Relaxed point defects in CoSc2O4 (Fd-3m)

Each is one defect in a periodic cell, named by the atoms that it adds and removes. Nearby atoms may have rearranged, and its site needn't be the most stable one. Unless it was free, the lattice is the bulk crystal's, which may come from another functional.

One O vacancy (Co16O63Sc32), relaxed in r2SCAN+U:
111
Lattice="8.7471 0 8.7471 -8.7471 8.7471 0 0 -8.7471 8.7471" pbc="T T T"
O -2.264 2.11 2.109
O -6.639 6.484 2.108
Sc 0.003 -2.174 2.184
Sc -2.175 0.004 2.185
Sc -4.369 2.19 2.189
Sc -6.558 4.379 2.189
O -0.081 -0.079 2.278
O -4.452 4.296 2.27
Co -1.08 3.278 3.277
Co -5.473 7.672 3.275
O -0.084 -2.108 4.295
O -2.109 -0.083 4.295
O -4.452 2.271 4.296
O -6.477 4.296 4.295
Sc -0.003 -0.002 4.369
Sc -6.558 2.19 4.378
Sc 2.176 2.178 4.412
Sc -4.372 4.377 4.376
Sc -2.187 6.562 4.376
O 2.107 0.087 4.465
O 0.086 2.108 4.464
O -2.264 4.456 4.455
O -4.294 6.486 4.454
Co 1.092 -3.281 5.466
Co -3.281 1.092 5.465
O -2.273 -2.273 6.473
O 0.079 0.081 6.484
O -6.639 2.109 6.483
O 2.109 2.111 6.485
O -4.294 4.455 6.485
O -2.267 6.482 6.481
Sc 0.003 -6.562 6.573
O -0.084 -4.451 6.638
Sc 4.375 -2.185 6.561
O 2.266 -2.104 6.642
O -4.452 -0.083 6.638
O 4.29 -0.078 6.642
Sc -6.562 0.004 6.572
Sc 2.183 -0.004 6.568
Sc -0.006 2.184 6.568
O -2.105 2.267 6.642
O -0.08 4.291 6.642
Sc -2.187 4.377 6.561
Co -1.099 -1.098 7.648
Co -5.473 3.276 7.671
Co 3.285 3.286 7.666
Co -1.088 7.661 7.66
O -0.08 -6.468 8.667
O -2.109 -4.451 8.663
Sc -0.003 -4.377 8.744
Sc -6.562 -2.174 8.75
Sc 2.183 -2.178 8.742
O -4.452 -2.108 8.663
O 4.29 -2.104 8.668
O -6.468 -0.081 8.665
O 2.268 -0.076 8.67
Sc -4.379 -0.002 8.744
Sc -2.179 2.184 8.741
O -0.077 2.268 8.669
O -2.105 4.291 8.668
Sc -2.175 -6.561 8.751
O 2.106 -4.281 8.833
O 0.079 -2.262 8.827
Sc 4.377 0.004 8.75
O -2.263 0.08 8.826
O 6.478 0.082 8.828
O -4.282 2.108 8.833
O 4.457 2.109 8.831
Sc 0.003 4.378 8.75
O 2.107 4.457 8.831
O 0.08 6.479 8.827
Co -3.281 -3.281 9.838
Co 5.465 -3.282 9.837
Co 1.099 1.1 9.846
Co 1.199 -7.546 9.947
O 0.086 -4.282 10.854
Sc 2.177 -4.334 10.923
O 2.109 -2.261 10.857
Sc -0.006 -2.179 10.931
Sc -2.179 -0.005 10.93
O -4.282 0.087 10.854
O 4.457 0.085 10.855
O -2.261 2.11 10.856
Sc -4.334 2.178 10.924
O 0.083 4.458 10.855
O 4.27 -4.476 11
O -2.105 -2.104 11.013
O 6.638 -2.108 11.01
O -0.078 -0.077 11.014
O 2.27 2.271 11.018
Co 3.284 -1.08 12.032
Co -1.081 3.286 12.032
O 4.27 -6.493 13.017
O 2.253 -4.476 13.017
O -0.08 -2.105 13.038
O -2.105 -0.078 13.037
Sc 4.364 -4.382 13.111
Sc 6.556 -2.19 13.114
Sc 0.003 0.004 13.125
O 6.468 -4.3 13.193
O 4.446 -2.278 13.193
O 2.107 0.084 13.204
O 0.083 2.109 13.204
Co 5.464 -7.656 14.211
Co 1.09 -3.282 14.211
O 4.446 -4.3 15.215
O 0.08 0.081 15.225
Sc 6.556 -4.379 15.303
Sc 4.368 -2.19 15.303
O 6.638 -6.483 15.385
O 2.263 -2.109 15.384
